Relaxed structures: P63/mmc Co(10-10) on Imm2 SrSi6N8(010)

4 cells of Co(10-10) on 1 of SrSi6N8(010), with [1-210] along [001]; the film is strained by −1.8% and −2.5% in the plane and +2.4% along its normal. The learned potential PET-MAD placed the film on the substrate, for up to three pairs of terminations. DFT then relaxed up to 6 Å on each side of the interface, with the rest of the substrate held and the rest of the film rigid, and the same atoms of each slab alone.

The interface (Co48N32Si24Sr4), relaxed in r2SCAN+rVV10:
108
Lattice="4.8067 0 0 0 7.8632 0 0 0 44.8" pbc="T T F"
N 2.942 1.517 7.038
N 2.941 6.347 7.037
N 0.566 0.003 7.122
Si 2.269 0.001 7.506
Si 4.491 1.415 7.539
Si 4.492 6.452 7.536
Sr 2.422 3.936 8.674
N 0.28 2.337 8.77
N 0.281 5.532 8.768
Si 2.309 0 9.916
Si 4.748 1.608 10.281
Si 4.749 6.256 10.28
N 0.639 0 10.452
N 3.047 1.431 10.594
N 3.048 6.43 10.593
N 0.65 2.502 11.574
N 0.65 5.361 11.574
N 3.057 3.931 11.696
Si 2.355 2.335 11.915
Si 2.356 5.527 11.915
Si 4.715 3.932 12.221
Sr 0 0 13.398
N 2.671 1.637 13.398
N 2.671 6.226 13.398
Si 4.715 3.932 14.576
Si 2.349 2.332 14.885
Si 2.349 5.532 14.885
N 3.054 3.932 15.1
N 0.646 2.5 15.227
N 0.646 5.363 15.227
N 3.05 1.431 16.203
N 3.05 6.432 16.203
N 0.65 0 16.331
Si 4.753 1.6 16.545
Si 4.753 6.263 16.545
Si 2.312 0 16.855
N 0.268 2.294 18.032
Sr 2.403 3.932 18.032
N 0.268 5.569 18.032
Si 2.312 0 19.21
Si 4.726 1.595 19.514
Si 4.726 6.268 19.514
N 0.632 0 19.712
N 3.022 1.436 19.874
N 3.022 6.428 19.874
N 0.585 2.508 20.828
N 0.585 5.355 20.828
N 2.975 3.932 20.975
Si 2.276 2.32 21.186
Si 2.276 5.543 21.186
Si 4.644 3.931 21.466
N 2.496 1.571 22.677
N 2.496 6.292 22.676
Sr 4.642 0 22.767
Si 4.5 3.933 23.802
Si 2.079 2.323 24.115
Si 2.079 5.541 24.116
N 2.792 3.932 24.179
N 0.344 2.454 24.458
N 0.344 5.41 24.459
Co 3.609 1.912 25.955
Co 3.609 5.958 25.955
Co 1.155 1.902 26.202
Co 1.156 5.967 26.202
Co 2.478 3.935 26.829
Co 2.416 0.003 26.852
Co 0.043 3.935 26.944
Co 4.772 0.003 26.951
Co 2.236 1.976 28.265
Co 4.611 1.978 28.286
Co 2.236 5.893 28.265
Co 4.611 5.892 28.286
Co 1.081 0.003 29.081
Co 3.47 0.003 29.094
Co 1.088 3.935 29.085
Co 3.473 3.935 29.083
Co 0.958 1.968 30.468
Co 3.362 1.968 30.481
Co 0.958 5.902 30.468
Co 3.362 5.902 30.481
Co 2.191 0.003 31.26
Co 4.597 0.003 31.263
Co 2.196 3.935 31.262
Co 4.598 3.935 31.262
Co 2.156 1.969 32.67
Co 4.56 1.969 32.67
Co 2.156 5.901 32.67
Co 4.56 5.901 32.67
Co 0.955 0.003 33.399
Co 3.358 0.003 33.399
Co 0.955 3.935 33.399
Co 3.358 3.935 33.399
Co 0.955 1.969 34.857
Co 3.358 1.969 34.857
Co 0.955 5.901 34.857
Co 3.358 5.901 34.857
Co 2.156 0.003 35.586
Co 4.56 0.003 35.586
Co 2.156 3.935 35.586
Co 4.56 3.935 35.586
Co 2.156 1.969 37.044
Co 4.56 1.969 37.044
Co 2.156 5.901 37.044
Co 4.56 5.901 37.044
Co 0.955 0.003 37.773
Co 3.358 0.003 37.773
Co 0.955 3.935 37.773
Co 3.358 3.935 37.773

The strained slab of P63/mmc Co(10-10) alone (Co48), relaxed in r2SCAN+rVV10:
48
Lattice="4.8067 0 0 0 7.8632 0 0 0 25.6" pbc="T T F"
Co 0.68 1.969 7.056
Co 3.084 1.969 7.056
Co 0.68 5.901 7.056
Co 3.084 5.901 7.056
Co 1.882 0.003 7.736
Co 4.285 0.003 7.736
Co 1.882 3.935 7.736
Co 4.285 3.935 7.736
Co 1.882 1.969 9.157
Co 4.285 1.969 9.157
Co 1.882 5.901 9.157
Co 4.285 5.901 9.157
Co 0.68 0.003 9.929
Co 3.084 0.003 9.929
Co 0.68 3.935 9.929
Co 3.084 3.935 9.929
Co 0.681 1.969 11.341
Co 3.084 1.969 11.341
Co 0.681 5.901 11.341
Co 3.084 5.901 11.341
Co 1.882 0.003 12.109
Co 4.285 0.003 12.109
Co 1.882 3.935 12.109
Co 4.285 3.935 12.109
Co 1.882 1.969 13.529
Co 4.285 1.969 13.529
Co 1.882 5.901 13.529
Co 4.285 5.901 13.529
Co 0.681 0.003 14.258
Co 3.084 0.003 14.258
Co 0.681 3.935 14.258
Co 3.084 3.935 14.258
Co 0.681 1.969 15.716
Co 3.084 1.969 15.716
Co 0.681 5.901 15.716
Co 3.084 5.901 15.716
Co 1.882 0.003 16.445
Co 4.285 0.003 16.445
Co 1.882 3.935 16.445
Co 4.285 3.935 16.445
Co 1.882 1.969 17.902
Co 4.285 1.969 17.902
Co 1.882 5.901 17.902
Co 4.285 5.901 17.902
Co 0.681 0.003 18.631
Co 3.084 0.003 18.631
Co 0.681 3.935 18.631
Co 3.084 3.935 18.631
